Relaxed crystal structures

ScMn6Ga2Ge4 (P-6m2), relaxed in r2SCAN:
{"group": "P-6m2", "cell": {"a": 5.211, "c": 8.235}, "sites": [["Sc", "1a", 0, 0, 0], ["Mn", "6n", 0.5017, 0.4983, 0.2493], ["Ga", "1c", "1/3", "2/3", 0], ["Ga", "1d", "1/3", "2/3", 0.5], ["Ge", "1e", "2/3", "1/3", 0], ["Ge", "1f", "2/3", "1/3", 0.5], ["Ge", "2g", 0, 0, 0.3404]]}
